Relaxed structures from a DFT study of an adlayer of EtCp on Ir(111)

They can include metastable forms and reference structures, such as a clean host or a free molecule. Learned potentials proposed many of the starting structures, and made any amorphous part.

A slab (C7H9Ir96), relaxed in rev-vdW-DF2 with the first 64 atoms held:
112
Lattice="10.9144 0 0 -5.4572 9.4522 0 0 0 30" pbc="T T F"
Ir 1.364 0.788 6
Ir 4.093 0.788 6
Ir 6.822 0.788 6
Ir 9.55 0.788 6
Ir 0 3.151 6
Ir 2.729 3.151 6
Ir 5.457 3.151 6
Ir 8.186 3.151 6
Ir -1.364 5.514 6
Ir 1.364 5.514 6
Ir 4.093 5.514 6
Ir 6.822 5.514 6
Ir -2.729 7.877 6
Ir 0 7.877 6
Ir 2.729 7.877 6
Ir 5.457 7.877 6
Ir 0 0 8.228
Ir 2.729 0 8.228
Ir 5.457 0 8.228
Ir 8.186 0 8.228
Ir -1.364 2.363 8.228
Ir 1.364 2.363 8.228
Ir 4.093 2.363 8.228
Ir 6.822 2.363 8.228
Ir -2.729 4.726 8.228
Ir 0 4.726 8.228
Ir 2.729 4.726 8.228
Ir 5.457 4.726 8.228
Ir -4.093 7.089 8.228
Ir -1.364 7.089 8.228
Ir 1.364 7.089 8.228
Ir 4.093 7.089 8.228
Ir 0 1.575 10.456
Ir 2.729 1.575 10.456
Ir 5.457 1.575 10.456
Ir 8.186 1.575 10.456
Ir -1.364 3.938 10.456
Ir 1.364 3.938 10.456
Ir 4.093 3.938 10.456
Ir 6.822 3.938 10.456
Ir -2.729 6.301 10.456
Ir 0 6.301 10.456
Ir 2.729 6.301 10.456
Ir 5.457 6.301 10.456
Ir -4.093 8.665 10.456
Ir -1.364 8.665 10.456
Ir 1.364 8.665 10.456
Ir 4.093 8.665 10.456
Ir 1.364 0.788 12.684
Ir 4.093 0.788 12.684
Ir 6.822 0.788 12.684
Ir 9.55 0.788 12.684
Ir 0 3.151 12.684
Ir 2.729 3.151 12.684
Ir 5.457 3.151 12.684
Ir 8.186 3.151 12.684
Ir -1.364 5.514 12.684
Ir 1.364 5.514 12.684
Ir 4.093 5.514 12.684
Ir 6.822 5.514 12.684
Ir -2.729 7.877 12.684
Ir 0 7.877 12.684
Ir 2.729 7.877 12.684
Ir 5.457 7.877 12.684
Ir 5.462 0.011 14.891
Ir 8.19 0.002 14.903
Ir -1.366 2.365 14.892
Ir 1.374 2.364 14.892
Ir 4.106 2.378 14.909
Ir 6.827 2.389 14.924
Ir 0.003 4.721 14.901
Ir 2.75 4.722 14.908
Ir 5.465 4.726 14.928
Ir 8.169 4.715 14.911
Ir -1.372 7.077 14.897
Ir 1.379 7.081 14.895
Ir 4.113 7.077 14.915
Ir 6.812 7.068 14.913
Ir -5.451 9.442 14.893
Ir -2.725 9.45 14.896
Ir 5.466 1.53 17.057
Ir 0.019 1.569 17.078
Ir 2.73 1.56 17.078
Ir 8.219 1.556 17.078
Ir -1.329 3.925 17.075
Ir 1.363 3.925 17.077
Ir -2.68 6.312 17.052
Ir 0.013 6.297 17.077
Ir 2.701 6.317 17.059
Ir -4.078 8.683 17.07
Ir -1.351 8.655 17.078
Ir 1.367 8.654 17.075
Ir 4.104 8.683 17.074
Ir 4.08 3.914 17.154
Ir 6.855 3.903 17.306
Ir 5.458 6.326 17.251
C 4.596 4.237 19.195
C 5.983 3.667 19.345
C 6.925 4.757 19.333
C 4.768 5.72 19.257
C 6.169 6.039 19.299
H 8.135 1.739 19.47
H 5.593 1.566 19.579
H 3.984 6.372 19.647
H 6.578 6.956 19.727
H 3.815 3.797 19.829
H 7.922 4.702 19.772
C 6.146 2.374 20.107
C 7.566 1.921 20.405
H 7.559 0.975 20.965
H 8.126 2.667 20.989
H 5.599 2.514 21.061

A slab (C7H9Ir96), relaxed in rev-vdW-DF2 with the first 64 atoms held:
112
Lattice="10.9144 0 0 -5.4572 9.4522 0 0 0 30" pbc="T T F"
Ir 1.364 0.788 6
Ir 4.093 0.788 6
Ir 6.822 0.788 6
Ir 9.55 0.788 6
Ir 0 3.151 6
Ir 2.729 3.151 6
Ir 5.457 3.151 6
Ir 8.186 3.151 6
Ir -1.364 5.514 6
Ir 1.364 5.514 6
Ir 4.093 5.514 6
Ir 6.822 5.514 6
Ir -2.729 7.877 6
Ir 0 7.877 6
Ir 2.729 7.877 6
Ir 5.457 7.877 6
Ir 0 0 8.228
Ir 2.729 0 8.228
Ir 5.457 0 8.228
Ir 8.186 0 8.228
Ir -1.364 2.363 8.228
Ir 1.364 2.363 8.228
Ir 4.093 2.363 8.228
Ir 6.822 2.363 8.228
Ir -2.729 4.726 8.228
Ir 0 4.726 8.228
Ir 2.729 4.726 8.228
Ir 5.457 4.726 8.228
Ir -4.093 7.089 8.228
Ir -1.364 7.089 8.228
Ir 1.364 7.089 8.228
Ir 4.093 7.089 8.228
Ir 0 1.575 10.456
Ir 2.729 1.575 10.456
Ir 5.457 1.575 10.456
Ir 8.186 1.575 10.456
Ir -1.364 3.938 10.456
Ir 1.364 3.938 10.456
Ir 4.093 3.938 10.456
Ir 6.822 3.938 10.456
Ir -2.729 6.301 10.456
Ir 0 6.301 10.456
Ir 2.729 6.301 10.456
Ir 5.457 6.301 10.456
Ir -4.093 8.665 10.456
Ir -1.364 8.665 10.456
Ir 1.364 8.665 10.456
Ir 4.093 8.665 10.456
Ir 1.364 0.788 12.684
Ir 4.093 0.788 12.684
Ir 6.822 0.788 12.684
Ir 9.55 0.788 12.684
Ir 0 3.151 12.684
Ir 2.729 3.151 12.684
Ir 5.457 3.151 12.684
Ir 8.186 3.151 12.684
Ir -1.364 5.514 12.684
Ir 1.364 5.514 12.684
Ir 4.093 5.514 12.684
Ir 6.822 5.514 12.684
Ir -2.729 7.877 12.684
Ir 0 7.877 12.684
Ir 2.729 7.877 12.684
Ir 5.457 7.877 12.684
Ir -1.359 2.362 14.9
Ir 1.37 2.355 14.893
Ir 4.096 2.362 14.898
Ir 6.826 2.376 14.898
Ir -2.728 4.745 14.911
Ir -0.002 4.726 14.893
Ir 2.741 4.725 14.892
Ir 5.47 4.744 14.912
Ir -4.088 7.082 14.928
Ir -1.378 7.073 14.919
Ir 1.369 7.086 14.901
Ir 4.12 7.074 14.92
Ir -5.442 9.435 14.908
Ir -2.734 9.434 14.91
Ir -0.008 9.442 14.891
Ir 2.741 9.443 14.896
Ir 0.012 1.583 17.077
Ir 2.745 1.581 17.08
Ir 5.47 1.566 17.077
Ir 8.194 1.57 17.076
Ir -1.331 3.912 17.073
Ir 1.378 3.927 17.079
Ir 4.085 3.919 17.073
Ir 6.831 3.89 17.052
Ir 0.037 6.284 17.078
Ir 2.719 6.282 17.075
Ir -1.317 8.677 17.058
Ir 1.373 8.665 17.076
Ir 4.069 8.683 17.058
Ir -4.091 8.689 17.156
Ir -2.681 6.285 17.256
Ir 5.436 6.295 17.288
C -4.079 8.074 19.198
C -3.294 5.813 19.303
C 6.133 5.792 19.314
C -2.879 7.188 19.264
C 5.651 7.151 19.321
H 4.044 8.546 19.645
H -2.704 5.004 19.735
H -1.922 7.545 19.651
H 5.578 4.96 19.753
H -4.076 8.971 19.829
H 3.608 6.853 19.903
C 4.414 7.588 20.063
C 4.691 7.757 21.564
H 5.46 8.521 21.75
H 5.036 6.811 22.008
H 3.775 8.066 22.087

A slab (C7H9Ir96), relaxed in rev-vdW-DF2 with the first 64 atoms held:
112
Lattice="10.9144 0 0 -5.4572 9.4522 0 0 0 30" pbc="T T F"
Ir 1.364 0.788 6
Ir 4.093 0.788 6
Ir 6.822 0.788 6
Ir 9.55 0.788 6
Ir 0 3.151 6
Ir 2.729 3.151 6
Ir 5.457 3.151 6
Ir 8.186 3.151 6
Ir -1.364 5.514 6
Ir 1.364 5.514 6
Ir 4.093 5.514 6
Ir 6.822 5.514 6
Ir -2.729 7.877 6
Ir 0 7.877 6
Ir 2.729 7.877 6
Ir 5.457 7.877 6
Ir 0 0 8.228
Ir 2.729 0 8.228
Ir 5.457 0 8.228
Ir 8.186 0 8.228
Ir -1.364 2.363 8.228
Ir 1.364 2.363 8.228
Ir 4.093 2.363 8.228
Ir 6.822 2.363 8.228
Ir -2.729 4.726 8.228
Ir 0 4.726 8.228
Ir 2.729 4.726 8.228
Ir 5.457 4.726 8.228
Ir -4.093 7.089 8.228
Ir -1.364 7.089 8.228
Ir 1.364 7.089 8.228
Ir 4.093 7.089 8.228
Ir 0 1.575 10.456
Ir 2.729 1.575 10.456
Ir 5.457 1.575 10.456
Ir 8.186 1.575 10.456
Ir -1.364 3.938 10.456
Ir 1.364 3.938 10.456
Ir 4.093 3.938 10.456
Ir 6.822 3.938 10.456
Ir -2.729 6.301 10.456
Ir 0 6.301 10.456
Ir 2.729 6.301 10.456
Ir 5.457 6.301 10.456
Ir -4.093 8.665 10.456
Ir -1.364 8.665 10.456
Ir 1.364 8.665 10.456
Ir 4.093 8.665 10.456
Ir 1.364 0.788 12.684
Ir 4.093 0.788 12.684
Ir 6.822 0.788 12.684
Ir 9.55 0.788 12.684
Ir 0 3.151 12.684
Ir 2.729 3.151 12.684
Ir 5.457 3.151 12.684
Ir 8.186 3.151 12.684
Ir -1.364 5.514 12.684
Ir 1.364 5.514 12.684
Ir 4.093 5.514 12.684
Ir 6.822 5.514 12.684
Ir -2.729 7.877 12.684
Ir 0 7.877 12.684
Ir 2.729 7.877 12.684
Ir 5.457 7.877 12.684
Ir -1.36 2.362 14.902
Ir 1.371 2.353 14.894
Ir 4.096 2.362 14.898
Ir 6.828 2.374 14.892
Ir -2.72 4.748 14.919
Ir -0.001 4.728 14.892
Ir 2.739 4.725 14.894
Ir 5.473 4.741 14.91
Ir -4.086 7.088 14.927
Ir -1.381 7.078 14.913
Ir 1.367 7.086 14.9
Ir 4.117 7.084 14.91
Ir -5.435 9.438 14.918
Ir -2.738 9.432 14.912
Ir -0.007 9.441 14.896
Ir 2.744 9.445 14.898
Ir 0.01 1.594 17.077
Ir 2.742 1.592 17.071
Ir 5.473 1.567 17.077
Ir 8.19 1.567 17.079
Ir -1.333 3.917 17.079
Ir 1.377 3.932 17.079
Ir 4.095 3.922 17.077
Ir 6.839 3.891 17.057
Ir 0.037 6.286 17.075
Ir 2.724 6.292 17.075
Ir -1.315 8.68 17.051
Ir 1.376 8.66 17.077
Ir 4.066 8.68 17.062
Ir 5.433 6.279 17.165
Ir -2.696 6.269 17.267
Ir -4.094 8.686 17.257
C 5.933 6.572 19.227
C 6.15 8.063 19.249
C 7.328 6.011 19.27
C -2.619 7.072 19.308
C -3.359 8.364 19.298
H 4.245 4.182 19.448
H 7.523 5.015 19.672
H -1.625 6.983 19.747
H 5.382 8.722 19.661
H -2.938 9.27 19.735
H 3.973 6.585 20.094
C 4.937 6.079 20.276
C 4.719 4.576 20.371
H 5.655 4.017 20.516
H 4.043 4.335 21.205
H 5.301 6.447 21.258

A slab (C7H9Ir96), relaxed in rev-vdW-DF2 with the first 64 atoms held:
112
Lattice="10.9144 0 0 -5.4572 9.4522 0 0 0 30" pbc="T T F"
Ir 1.364 0.788 6
Ir 4.093 0.788 6
Ir 6.822 0.788 6
Ir 9.55 0.788 6
Ir 0 3.151 6
Ir 2.729 3.151 6
Ir 5.457 3.151 6
Ir 8.186 3.151 6
Ir -1.364 5.514 6
Ir 1.364 5.514 6
Ir 4.093 5.514 6
Ir 6.822 5.514 6
Ir -2.729 7.877 6
Ir 0 7.877 6
Ir 2.729 7.877 6
Ir 5.457 7.877 6
Ir 0 0 8.228
Ir 2.729 0 8.228
Ir 5.457 0 8.228
Ir 8.186 0 8.228
Ir -1.364 2.363 8.228
Ir 1.364 2.363 8.228
Ir 4.093 2.363 8.228
Ir 6.822 2.363 8.228
Ir -2.729 4.726 8.228
Ir 0 4.726 8.228
Ir 2.729 4.726 8.228
Ir 5.457 4.726 8.228
Ir -4.093 7.089 8.228
Ir -1.364 7.089 8.228
Ir 1.364 7.089 8.228
Ir 4.093 7.089 8.228
Ir 0 1.575 10.456
Ir 2.729 1.575 10.456
Ir 5.457 1.575 10.456
Ir 8.186 1.575 10.456
Ir -1.364 3.938 10.456
Ir 1.364 3.938 10.456
Ir 4.093 3.938 10.456
Ir 6.822 3.938 10.456
Ir -2.729 6.301 10.456
Ir 0 6.301 10.456
Ir 2.729 6.301 10.456
Ir 5.457 6.301 10.456
Ir -4.093 8.665 10.456
Ir -1.364 8.665 10.456
Ir 1.364 8.665 10.456
Ir 4.093 8.665 10.456
Ir 1.364 0.788 12.684
Ir 4.093 0.788 12.684
Ir 6.822 0.788 12.684
Ir 9.55 0.788 12.684
Ir 0 3.151 12.684
Ir 2.729 3.151 12.684
Ir 5.457 3.151 12.684
Ir 8.186 3.151 12.684
Ir -1.364 5.514 12.684
Ir 1.364 5.514 12.684
Ir 4.093 5.514 12.684
Ir 6.822 5.514 12.684
Ir -2.729 7.877 12.684
Ir 0 7.877 12.684
Ir 2.729 7.877 12.684
Ir 5.457 7.877 12.684
Ir 0.004 -0.001 14.902
Ir 8.192 0.011 14.893
Ir -1.357 2.384 14.92
Ir 1.363 2.365 14.893
Ir 4.102 2.362 14.894
Ir 6.835 2.377 14.911
Ir -2.721 4.725 14.924
Ir -0.016 4.715 14.913
Ir 2.731 4.723 14.9
Ir 5.48 4.722 14.909
Ir -4.071 7.076 14.918
Ir -1.375 7.069 14.915
Ir 1.357 7.079 14.898
Ir 4.108 7.082 14.898
Ir -2.722 9.442 14.894
Ir 0.003 9.45 14.896
Ir 8.199 1.528 17.06
Ir 0.033 1.554 17.079
Ir 2.745 1.569 17.079
Ir 5.46 1.559 17.078
Ir 1.402 3.923 17.076
Ir 4.091 3.926 17.076
Ir 0.05 6.316 17.052
Ir 2.741 6.297 17.077
Ir 5.43 6.318 17.061
Ir -4.082 8.683 17.077
Ir -1.349 8.682 17.073
Ir 1.379 8.658 17.078
Ir 4.097 8.657 17.079
Ir 6.802 3.918 17.15
Ir -1.329 3.908 17.263
Ir -2.729 6.324 17.261
C 7.287 4.198 19.213
C 8.68 3.636 19.259
C -1.267 4.696 19.31
C 7.5 5.687 19.258
C -2.009 5.988 19.306
H 8.862 2.635 19.657
H 6.73 6.347 19.664
H -1.589 6.892 19.748
H -0.276 4.604 19.755
H 6.163 2.536 19.982
H 5.286 4.066 19.986
C 6.273 3.614 20.187
C 6.672 3.839 21.651
H 7.641 3.369 21.881
H 6.755 4.912 21.884
H 5.921 3.406 22.327

A slab (C7H9Ir96), relaxed in rev-vdW-DF2 with the first 64 atoms held:
112
Lattice="10.9144 0 0 -5.4572 9.4522 0 0 0 30" pbc="T T F"
Ir 1.364 0.788 6
Ir 4.093 0.788 6
Ir 6.822 0.788 6
Ir 9.55 0.788 6
Ir 0 3.151 6
Ir 2.729 3.151 6
Ir 5.457 3.151 6
Ir 8.186 3.151 6
Ir -1.364 5.514 6
Ir 1.364 5.514 6
Ir 4.093 5.514 6
Ir 6.822 5.514 6
Ir -2.729 7.877 6
Ir 0 7.877 6
Ir 2.729 7.877 6
Ir 5.457 7.877 6
Ir 0 0 8.228
Ir 2.729 0 8.228
Ir 5.457 0 8.228
Ir 8.186 0 8.228
Ir -1.364 2.363 8.228
Ir 1.364 2.363 8.228
Ir 4.093 2.363 8.228
Ir 6.822 2.363 8.228
Ir -2.729 4.726 8.228
Ir 0 4.726 8.228
Ir 2.729 4.726 8.228
Ir 5.457 4.726 8.228
Ir -4.093 7.089 8.228
Ir -1.364 7.089 8.228
Ir 1.364 7.089 8.228
Ir 4.093 7.089 8.228
Ir 0 1.575 10.456
Ir 2.729 1.575 10.456
Ir 5.457 1.575 10.456
Ir 8.186 1.575 10.456
Ir -1.364 3.938 10.456
Ir 1.364 3.938 10.456
Ir 4.093 3.938 10.456
Ir 6.822 3.938 10.456
Ir -2.729 6.301 10.456
Ir 0 6.301 10.456
Ir 2.729 6.301 10.456
Ir 5.457 6.301 10.456
Ir -4.093 8.665 10.456
Ir -1.364 8.665 10.456
Ir 1.364 8.665 10.456
Ir 4.093 8.665 10.456
Ir 1.364 0.788 12.684
Ir 4.093 0.788 12.684
Ir 6.822 0.788 12.684
Ir 9.55 0.788 12.684
Ir 0 3.151 12.684
Ir 2.729 3.151 12.684
Ir 5.457 3.151 12.684
Ir 8.186 3.151 12.684
Ir -1.364 5.514 12.684
Ir 1.364 5.514 12.684
Ir 4.093 5.514 12.684
Ir 6.822 5.514 12.684
Ir -2.729 7.877 12.684
Ir 0 7.877 12.684
Ir 2.729 7.877 12.684
Ir 5.457 7.877 12.684
Ir -1.36 2.364 14.903
Ir 1.37 2.352 14.894
Ir 4.096 2.361 14.897
Ir 6.827 2.375 14.894
Ir -2.723 4.748 14.921
Ir -0.002 4.727 14.891
Ir 2.738 4.726 14.893
Ir 5.472 4.739 14.909
Ir -4.086 7.089 14.925
Ir -1.386 7.076 14.917
Ir 1.366 7.086 14.899
Ir 4.114 7.086 14.907
Ir -5.436 9.439 14.918
Ir -2.74 9.43 14.915
Ir -0.008 9.442 14.897
Ir 2.744 9.446 14.896
Ir 0.01 1.594 17.078
Ir 2.743 1.591 17.072
Ir 5.472 1.569 17.079
Ir 8.19 1.568 17.078
Ir -1.334 3.917 17.078
Ir 1.383 3.932 17.077
Ir 4.095 3.921 17.078
Ir 6.835 3.894 17.061
Ir 0.037 6.289 17.068
Ir 2.725 6.288 17.075
Ir 5.436 6.283 17.136
Ir -1.318 8.679 17.052
Ir 1.376 8.661 17.076
Ir 4.065 8.682 17.06
Ir -2.686 6.27 17.308
Ir -4.082 8.683 17.266
C 5.897 6.588 19.184
C 7.261 5.996 19.29
C 6.113 8.065 19.262
C -3.391 8.337 19.315
C -2.656 7.03 19.394
H -0.697 4.963 19.692
H 7.408 4.987 19.679
H 5.35 8.738 19.658
H 5.103 6.152 19.803
H -0.598 7.531 19.772
H -2.963 9.239 19.758
C -1.408 6.952 20.248
C -0.926 5.548 20.598
H -1.677 4.994 21.181
H -0.006 5.601 21.197
H -1.651 7.493 21.184

A slab (C14H18Ir96), relaxed in rev-vdW-DF2 with the first 64 atoms held:
128
Lattice="10.9144 0 0 -5.4572 9.4522 0 0 0 30" pbc="T T F"
Ir 1.364 0.788 6
Ir 4.093 0.788 6
Ir 6.822 0.788 6
Ir 9.55 0.788 6
Ir 0 3.151 6
Ir 2.729 3.151 6
Ir 5.457 3.151 6
Ir 8.186 3.151 6
Ir -1.364 5.514 6
Ir 1.364 5.514 6
Ir 4.093 5.514 6
Ir 6.822 5.514 6
Ir -2.729 7.877 6
Ir 0 7.877 6
Ir 2.729 7.877 6
Ir 5.457 7.877 6
Ir 0 0 8.228
Ir 2.729 0 8.228
Ir 5.457 0 8.228
Ir 8.186 0 8.228
Ir -1.364 2.363 8.228
Ir 1.364 2.363 8.228
Ir 4.093 2.363 8.228
Ir 6.822 2.363 8.228
Ir -2.729 4.726 8.228
Ir 0 4.726 8.228
Ir 2.729 4.726 8.228
Ir 5.457 4.726 8.228
Ir -4.093 7.089 8.228
Ir -1.364 7.089 8.228
Ir 1.364 7.089 8.228
Ir 4.093 7.089 8.228
Ir 0 1.575 10.456
Ir 2.729 1.575 10.456
Ir 5.457 1.575 10.456
Ir 8.186 1.575 10.456
Ir -1.364 3.938 10.456
Ir 1.364 3.938 10.456
Ir 4.093 3.938 10.456
Ir 6.822 3.938 10.456
Ir -2.729 6.301 10.456
Ir 0 6.301 10.456
Ir 2.729 6.301 10.456
Ir 5.457 6.301 10.456
Ir -4.093 8.665 10.456
Ir -1.364 8.665 10.456
Ir 1.364 8.665 10.456
Ir 4.093 8.665 10.456
Ir 1.364 0.788 12.684
Ir 4.093 0.788 12.684
Ir 6.822 0.788 12.684
Ir 9.55 0.788 12.684
Ir 0 3.151 12.684
Ir 2.729 3.151 12.684
Ir 5.457 3.151 12.684
Ir 8.186 3.151 12.684
Ir -1.364 5.514 12.684
Ir 1.364 5.514 12.684
Ir 4.093 5.514 12.684
Ir 6.822 5.514 12.684
Ir -2.729 7.877 12.684
Ir 0 7.877 12.684
Ir 2.729 7.877 12.684
Ir 5.457 7.877 12.684
Ir -1.36 2.378 14.914
Ir 1.365 2.364 14.882
Ir 4.097 2.362 14.888
Ir 6.832 2.367 14.897
Ir -2.723 4.724 14.912
Ir -0.009 4.72 14.903
Ir 5.468 4.726 14.895
Ir 2.735 4.755 14.928
Ir -4.078 7.075 14.912
Ir -1.369 7.072 14.905
Ir 1.373 7.089 14.915
Ir 4.09 7.09 14.906
Ir -2.723 9.445 14.885
Ir 0.03 9.433 14.927
Ir 2.734 9.44 14.907
Ir 5.449 9.441 14.902
Ir 8.193 1.573 17.037
Ir -0.003 6.288 17.029
Ir 5.469 6.294 17.041
Ir 0.033 1.558 17.067
Ir 2.731 1.568 17.073
Ir 5.444 1.578 17.068
Ir 1.388 3.899 17.06
Ir 4.097 3.904 17.068
Ir -4.076 8.68 17.066
Ir -1.382 8.684 17.059
Ir 4.123 8.671 17.123
Ir 6.797 3.914 17.151
Ir -1.33 3.899 17.282
Ir -2.734 6.322 17.279
Ir 2.744 6.254 17.272
Ir 1.333 8.687 17.283
C 7.286 4.196 19.208
C 3.451 6.904 19.246
C 3.665 8.392 19.195
C 2.273 8.955 19.25
C 8.682 3.635 19.257
C -1.263 4.698 19.311
C 7.5 5.686 19.256
C -2.008 5.99 19.308
C 2.046 6.601 19.302
C 1.303 7.895 19.307
H 7.548 0.497 19.663
H 8.868 2.644 19.677
H 4.217 6.244 19.659
H 6.737 6.344 19.68
H -0.282 4.596 19.776
H 1.645 5.703 19.773
H -1.603 6.892 19.77
H 0.328 7.998 19.785
H 5.675 8.539 19.948
H 10.25 0.603 19.961
H 6.166 2.536 19.993
H 5.287 4.053 19.991
C 6.281 3.616 20.194
C 4.684 8.976 20.165
C 4.308 8.743 21.634
C 6.679 3.848 21.658
H 7.653 3.388 21.887
H 6.757 4.923 21.887
H 4.235 7.669 21.864
H 3.337 9.202 21.877
H 5.932 3.414 22.339
H 5.063 9.18 22.304

A slab (C14H18Ir96), relaxed in rev-vdW-DF2 with the first 64 atoms held:
128
Lattice="10.9144 0 0 -5.4572 9.4522 0 0 0 30" pbc="T T F"
Ir 1.364 0.788 6
Ir 4.093 0.788 6
Ir 6.822 0.788 6
Ir 9.55 0.788 6
Ir 0 3.151 6
Ir 2.729 3.151 6
Ir 5.457 3.151 6
Ir 8.186 3.151 6
Ir -1.364 5.514 6
Ir 1.364 5.514 6
Ir 4.093 5.514 6
Ir 6.822 5.514 6
Ir -2.729 7.877 6
Ir 0 7.877 6
Ir 2.729 7.877 6
Ir 5.457 7.877 6
Ir 0 0 8.228
Ir 2.729 0 8.228
Ir 5.457 0 8.228
Ir 8.186 0 8.228
Ir -1.364 2.363 8.228
Ir 1.364 2.363 8.228
Ir 4.093 2.363 8.228
Ir 6.822 2.363 8.228
Ir -2.729 4.726 8.228
Ir 0 4.726 8.228
Ir 2.729 4.726 8.228
Ir 5.457 4.726 8.228
Ir -4.093 7.089 8.228
Ir -1.364 7.089 8.228
Ir 1.364 7.089 8.228
Ir 4.093 7.089 8.228
Ir 0 1.575 10.456
Ir 2.729 1.575 10.456
Ir 5.457 1.575 10.456
Ir 8.186 1.575 10.456
Ir -1.364 3.938 10.456
Ir 1.364 3.938 10.456
Ir 4.093 3.938 10.456
Ir 6.822 3.938 10.456
Ir -2.729 6.301 10.456
Ir 0 6.301 10.456
Ir 2.729 6.301 10.456
Ir 5.457 6.301 10.456
Ir -4.093 8.665 10.456
Ir -1.364 8.665 10.456
Ir 1.364 8.665 10.456
Ir 4.093 8.665 10.456
Ir 1.364 0.788 12.684
Ir 4.093 0.788 12.684
Ir 6.822 0.788 12.684
Ir 9.55 0.788 12.684
Ir 0 3.151 12.684
Ir 2.729 3.151 12.684
Ir 5.457 3.151 12.684
Ir 8.186 3.151 12.684
Ir -1.364 5.514 12.684
Ir 1.364 5.514 12.684
Ir 4.093 5.514 12.684
Ir 6.822 5.514 12.684
Ir -2.729 7.877 12.684
Ir 0 7.877 12.684
Ir 2.729 7.877 12.684
Ir 5.457 7.877 12.684
Ir 0.004 0.014 14.913
Ir 2.729 -0.001 14.883
Ir 8.197 0.002 14.897
Ir -1.359 2.362 14.91
Ir 1.354 2.357 14.903
Ir 4.099 2.388 14.923
Ir 6.832 2.363 14.894
Ir -2.714 4.713 14.909
Ir -0.004 4.71 14.905
Ir 2.738 4.726 14.914
Ir 5.453 4.727 14.908
Ir -1.358 7.081 14.885
Ir 1.398 7.069 14.93
Ir 4.101 7.076 14.912
Ir 6.813 7.075 14.904
Ir 0.005 9.449 14.887
Ir 1.36 3.929 17.029
Ir 6.831 3.932 17.038
Ir 4.098 8.664 17.039
Ir 2.751 1.533 17.058
Ir 5.46 1.539 17.065
Ir 8.156 1.556 17.143
Ir -2.71 6.317 17.065
Ir -0.013 6.321 17.06
Ir 5.493 6.309 17.144
Ir -4.061 8.648 17.067
Ir -1.36 8.657 17.073
Ir 1.354 8.666 17.069
Ir 0.031 1.544 17.273
Ir 4.101 3.887 17.255
Ir -1.37 3.963 17.277
Ir 2.707 6.329 17.299
C 10.014 1.279 19.241
C 8.627 1.851 19.198
C 4.793 4.473 19.225
C 5.058 5.955 19.219
C 0.082 2.327 19.308
C 8.855 3.339 19.252
C -0.649 3.627 19.307
C 3.379 4.215 19.286
C 2.678 5.53 19.316
C 3.683 6.559 19.282
H 10.184 0.283 19.646
H 5.534 3.789 19.646
H -4.372 8.391 19.593
H 2.952 3.321 19.743
H 8.1 4.001 19.68
H 3.519 7.557 19.691
H 1.058 2.209 19.783
H -0.235 4.524 19.77
H 1.707 5.656 19.797
H 7.075 5.933 19.93
H 7.515 0.189 19.985
H 6.627 1.701 19.981
C 7.623 1.27 20.184
C 6.109 6.362 20.253
C 6.296 7.847 20.526
H 5.393 8.294 20.971
H 5.846 5.859 21.206
H -3.789 8.007 21.23
C 8.023 1.508 21.647
H 8.999 1.051 21.874
H 8.099 2.583 21.873
H 7.28 1.072 22.331
